Relaxed crystal structures

Cs2Cu2PdO4 (P21/m), relaxed in r2SCAN:
{"group": "P2_1/m", "cell": {"a": 9.053, "b": 5.496, "c": 7.525, "beta": 114.77}, "sites": [["Cs", "2e", 0.3676, 0.25, 0.344], ["Cs", "2e", 0.1282, 0.25, 0.6553], ["Cu", "2a", 0, 0, 0], ["Cu", "2e", 0.2402, 0.75, -0.0009], ["Pd", "2b", 0.5, 0, 0], ["O", "2e", 0.1365, 0.75, 0.1789], ["O", "2e", 0.0096, 0.75, 0.8156], ["O", "2e", 0.4742, 0.75, 0.1868], ["O", "2e", 0.3439, 0.75, 0.8162]]}

Na5Cu3O6 (C2), relaxed in r2SCAN:
{"group": "C2", "cell": {"a": 5.529, "b": 9.976, "c": 8.525, "beta": 126.05}, "sites": [["Na", "4c", 0.0108, 0.31, 0.3143], ["Na", "2a", 0, 0.6855, 0], ["Na", "4c", -0.018, 0.6946, 0.3144], ["Cu", "2a", 0, -0.0034, 0], ["Cu", "4c", 0.0078, -0.0031, 0.3369], ["O", "4c", -0.0018, 0.1207, 0.1603], ["O", "4c", 0.0318, 0.8719, 0.1709], ["O", "2b", 0, 0.1308, 0.5], ["O", "2b", 0, 0.8663, 0.5]]}

Cu2CoO3 (Pmmn), relaxed in r2SCAN:
{"group": "Pmmn", "origin": 2, "cell": {"a": 9.653, "b": 3.9, "c": 3.251}, "sites": [["Co", "2a", 0.25, 0.25, 0.3453], ["Cu", "4f", 0.0831, 0.75, 0.8197], ["O", "4f", 0.0974, 0.25, 0.9127], ["O", "2b", 0.25, 0.75, 0.4967]]}
